Relaxed surfaces of Y2Zn17 (R-3m)

Miller indices refer to the conventional cell with roughly a = 9.0 Å, c = 13.1 Å. A slab's termination, or an adsorbate's site, needn't be the most stable one. Unless it was free, the lattice is the bulk crystal's, which may come from another functional.

A (10-11) slab (8 Y and 68 Zn atoms), relaxed in RPBE:
76
Lattice="6.8731 0 0 1.7286 13.637 0 0 0 28.8517" pbc="T T F"
Zn 1.142 7.076 7.9
Zn 2.266 4.941 8.539
Zn 6.08 8.519 8.539
Zn 5.342 1.561 8.602
Zn 3.14 11.931 8.57
Zn 1.784 9.486 8.704
Zn 2.712 0.551 8.784
Zn 3.576 7.402 8.769
Zn 0.885 2.547 8.858
Y 5.781 5.077 8.99
Y 6.568 11.865 8.989
Zn 3.474 3.035 9.773
Zn 4.327 9.903 9.827
Zn 0.083 0.059 10.166
Zn 7.717 6.81 10.609
Zn 2.15 11.01 10.946
Zn 4.309 0.762 10.997
Zn 1.324 4.152 11.024
Zn 3.479 5.603 11.005
Zn 5.145 7.602 10.985
Zn 6.869 9.563 11.027
Zn 5.972 2.785 11.06
Zn 4.373 12.398 11.071
Zn 1.747 1.519 11.615
Zn 2.623 8.393 11.644
Zn 5.994 5.298 12.172
Zn 6.885 12.109 12.15
Zn 5.939 0.979 13.038
Zn 2.587 12.578 13.043
Zn 1.732 5.761 13.091
Zn 6.79 7.815 13.096
Y 3.753 3.298 13.28
Y 4.614 10.129 13.328
Zn 7.244 3.437 13.437
Zn 4.31 6.777 13.425
Zn 8.138 10.241 13.414
Zn 5.175 13.572 13.425
Zn 1.292 1.144 14.396
Zn 2.166 7.96 14.456
Zn 6.02 2.326 15.426
Zn 3.086 5.667 15.415
Zn 6.884 9.169 15.426
Zn 3.921 12.5 15.438
Y 7.445 12.611 15.524
Y 6.577 5.805 15.572
Zn 3.54 1.288 15.756
Zn 1.725 3.343 15.761
Zn 4.391 8.124 15.813
Zn 2.599 10.162 15.809
Zn 4.336 3.805 16.68
Zn 5.174 10.631 16.701
Zn 0.834 0.71 17.208
Zn 1.711 7.584 17.237
Zn 6.851 3.501 17.846
Zn 2.133 4.952 17.828
Zn 4.358 6.318 17.791
Zn 7.686 10.342 17.781
Zn 5.19 13.178 17.825
Zn 5.185 1.501 17.866
Zn 6.021 8.341 17.854
Zn 3.036 11.731 17.906
Zn 2.613 2.294 18.242
Zn 3.374 9.044 18.686
Zn 7.731 12.837 19.025
Zn 6.856 6.069 19.079
Y 4.549 4.027 19.861
Y 5.491 10.876 19.863
Zn 2.572 6.556 19.994
Zn 6.754 1.701 20.083
Zn 7.619 8.552 20.068
Zn 3.401 13.254 20.148
Zn 4.989 7.542 20.249
Zn 4.25 0.584 20.313
Zn 1.192 4.163 20.312
Zn 2.045 10.81 20.281
Zn 2.315 2.028 20.952

A (10-11) slab with Cl added as an adsorbate (1 Cl, 8 Y and 68 Zn atoms), relaxed in RPBE with the first 39 atoms held:
77
Lattice="6.8731 0 0 1.7286 13.637 0 0 0 28.8517" pbc="T T F"
Zn 1.142 7.076 6.65
Zn 2.266 4.941 7.289
Zn 6.08 8.519 7.289
Zn 3.14 11.931 7.32
Zn 5.342 1.561 7.352
Zn 2.712 0.551 7.534
Zn 3.576 7.402 7.519
Zn 1.784 9.486 7.454
Zn 0.885 2.547 7.608
Y 5.781 5.077 7.74
Y 6.568 11.865 7.739
Zn 3.474 3.035 8.523
Zn 4.327 9.903 8.577
Zn 0.083 0.059 8.916
Zn 7.717 6.81 9.359
Zn 4.309 0.762 9.747
Zn 5.145 7.602 9.735
Zn 2.15 11.01 9.696
Zn 5.972 2.785 9.81
Zn 1.324 4.152 9.774
Zn 3.479 5.603 9.755
Zn 6.869 9.563 9.777
Zn 4.373 12.398 9.821
Zn 1.747 1.519 10.365
Zn 2.623 8.393 10.394
Zn 5.994 5.298 10.922
Zn 6.885 12.109 10.9
Zn 5.939 0.979 11.788
Zn 1.732 5.761 11.841
Zn 6.79 7.815 11.846
Zn 2.587 12.578 11.793
Y 3.753 3.298 12.03
Y 4.614 10.129 12.078
Zn 7.244 3.437 12.187
Zn 4.31 6.777 12.175
Zn 8.138 10.241 12.164
Zn 5.175 13.572 12.175
Zn 1.292 1.144 13.146
Zn 2.166 7.96 13.206
Zn 6.013 2.319 14.179
Zn 3.07 5.672 14.178
Zn 6.924 9.196 14.201
Zn 3.922 12.49 14.214
Y 6.581 5.792 14.287
Y 7.441 12.6 14.275
Zn 3.541 1.284 14.505
Zn 1.729 3.332 14.507
Zn 4.434 8.138 14.52
Zn 2.593 10.175 14.601
Zn 4.327 3.802 15.428
Zn 5.23 10.646 15.481
Zn 0.827 0.72 15.904
Zn 1.724 7.554 15.994
Zn 4.315 6.335 16.511
Zn 5.201 1.476 16.617
Zn 6.837 3.492 16.567
Zn 2.13 4.933 16.602
Zn 6.092 8.296 16.556
Zn 5.274 13.115 16.565
Zn 3.018 11.735 16.749
Zn 7.772 10.283 16.815
Zn 2.617 2.28 16.992
Zn 3.533 9.111 17.042
Zn 6.801 5.987 17.73
Zn 7.773 12.755 17.875
Y 4.545 4.024 18.618
Zn 3.464 13.524 18.566
Y 5.378 10.843 18.746
Zn 2.497 6.44 18.849
Zn 6.744 1.727 18.854
Zn 4.935 7.407 18.935
Zn 7.4 8.417 18.865
Zn 4.296 0.632 19.054
Zn 1.107 4.128 19.077
Zn 2.855 8.973 19.553
Zn 2.368 2.089 19.755
Cl 3.985 10.611 20.986

A (10-11) slab with Cl added as an adsorbate (1 Cl, 8 Y and 68 Zn atoms), relaxed in RPBE with the first 39 atoms held:
77
Lattice="6.8731 0 0 1.7286 13.637 0 0 0 28.8517" pbc="T T F"
Zn 1.142 7.076 6.65
Zn 2.266 4.941 7.289
Zn 6.08 8.519 7.289
Zn 3.14 11.931 7.32
Zn 5.342 1.561 7.352
Zn 2.712 0.551 7.534
Zn 3.576 7.402 7.519
Zn 1.784 9.486 7.454
Zn 0.885 2.547 7.608
Y 5.781 5.077 7.74
Y 6.568 11.865 7.739
Zn 3.474 3.035 8.523
Zn 4.327 9.903 8.577
Zn 0.083 0.059 8.916
Zn 7.717 6.81 9.359
Zn 4.309 0.762 9.747
Zn 5.145 7.602 9.735
Zn 2.15 11.01 9.696
Zn 5.972 2.785 9.81
Zn 1.324 4.152 9.774
Zn 3.479 5.603 9.755
Zn 6.869 9.563 9.777
Zn 4.373 12.398 9.821
Zn 1.747 1.519 10.365
Zn 2.623 8.393 10.394
Zn 5.994 5.298 10.922
Zn 6.885 12.109 10.9
Zn 5.939 0.979 11.788
Zn 1.732 5.761 11.841
Zn 6.79 7.815 11.846
Zn 2.587 12.578 11.793
Y 3.753 3.298 12.03
Y 4.614 10.129 12.078
Zn 7.244 3.437 12.187
Zn 4.31 6.777 12.175
Zn 8.138 10.241 12.164
Zn 5.175 13.572 12.175
Zn 1.292 1.144 13.146
Zn 2.166 7.96 13.206
Zn 6.031 2.332 14.194
Zn 3.106 5.662 14.163
Zn 6.878 9.176 14.162
Zn 3.918 12.51 14.197
Y 6.572 5.807 14.299
Y 7.449 12.616 14.281
Zn 3.544 1.3 14.5
Zn 1.722 3.343 14.51
Zn 2.593 10.17 14.543
Zn 4.367 8.115 14.582
Zn 4.336 3.806 15.448
Zn 5.17 10.63 15.435
Zn 0.834 0.702 16.027
Zn 1.706 7.594 15.956
Zn 2.127 4.952 16.543
Zn 7.673 10.334 16.525
Zn 5.168 13.158 16.546
Zn 5.167 1.486 16.606
Zn 6.795 3.536 16.603
Zn 4.391 6.276 16.59
Zn 6.027 8.339 16.561
Zn 3.021 11.708 16.657
Zn 2.618 2.3 17.014
Zn 3.337 9.065 17.409
Zn 7.687 12.803 17.739
Zn 6.86 6.082 17.758
Zn 2.537 6.637 18.602
Y 5.472 10.858 18.612
Zn 6.757 1.648 18.72
Zn 7.578 8.561 18.823
Y 4.56 4.039 18.872
Zn 4.987 7.653 18.944
Zn 3.364 13.174 18.919
Zn 4.194 0.518 19.014
Zn 1.199 4.118 18.961
Zn 1.997 10.805 19.038
Zn 2.249 1.948 19.681
Cl 4.881 4.401 21.312

A (10-11) slab with OH added as an adsorbate (1 H, 1 O, 8 Y and 68 Zn atoms), relaxed in RPBE with the first 39 atoms held:
78
Lattice="6.8731 0 0 1.7286 13.637 0 0 0 28.8517" pbc="T T F"
Zn 1.142 7.076 6.65
Zn 2.266 4.941 7.289
Zn 6.08 8.519 7.289
Zn 3.14 11.931 7.32
Zn 5.342 1.561 7.352
Zn 2.712 0.551 7.534
Zn 3.576 7.402 7.519
Zn 1.784 9.486 7.454
Zn 0.885 2.547 7.608
Y 5.781 5.077 7.74
Y 6.568 11.865 7.739
Zn 3.474 3.035 8.523
Zn 4.327 9.903 8.577
Zn 0.083 0.059 8.916
Zn 7.717 6.81 9.359
Zn 4.309 0.762 9.747
Zn 5.145 7.602 9.735
Zn 2.15 11.01 9.696
Zn 5.972 2.785 9.81
Zn 1.324 4.152 9.774
Zn 3.479 5.603 9.755
Zn 6.869 9.563 9.777
Zn 4.373 12.398 9.821
Zn 1.747 1.519 10.365
Zn 2.623 8.393 10.394
Zn 5.994 5.298 10.922
Zn 6.885 12.109 10.9
Zn 5.939 0.979 11.788
Zn 1.732 5.761 11.841
Zn 6.79 7.815 11.846
Zn 2.587 12.578 11.793
Y 3.753 3.298 12.03
Y 4.614 10.129 12.078
Zn 7.244 3.437 12.187
Zn 4.31 6.777 12.175
Zn 8.138 10.241 12.164
Zn 5.175 13.572 12.175
Zn 1.292 1.144 13.146
Zn 2.166 7.96 13.206
Zn 6.012 2.322 14.183
Zn 3.071 5.669 14.178
Zn 6.922 9.196 14.204
Zn 3.922 12.491 14.21
Y 6.58 5.788 14.283
Y 7.44 12.605 14.276
Zn 3.542 1.29 14.507
Zn 1.727 3.33 14.514
Zn 4.438 8.135 14.517
Zn 2.591 10.176 14.592
Zn 4.325 3.803 15.437
Zn 5.227 10.648 15.48
Zn 0.826 0.73 15.9
Zn 1.71 7.55 15.991
Zn 4.324 6.331 16.51
Zn 5.199 1.48 16.63
Zn 6.834 3.503 16.577
Zn 2.129 4.94 16.607
Zn 6.091 8.299 16.564
Zn 5.277 13.116 16.555
Zn 3.006 11.741 16.73
Zn 7.768 10.283 16.814
Zn 2.615 2.283 17.002
Zn 3.524 9.094 17.026
Zn 6.811 6.003 17.751
Zn 7.769 12.756 17.886
Zn 3.461 13.558 18.525
Y 4.546 4.03 18.623
Zn 2.507 6.47 18.843
Y 5.315 10.852 18.776
Zn 6.738 1.746 18.869
Zn 4.938 7.412 18.935
Zn 7.387 8.46 18.893
Zn 4.295 0.612 19.077
Zn 1.122 4.145 19.093
Zn 2.846 8.996 19.593
Zn 2.379 2.097 19.759
O 3.965 10.477 20.493
H 3.436 11.141 20.961
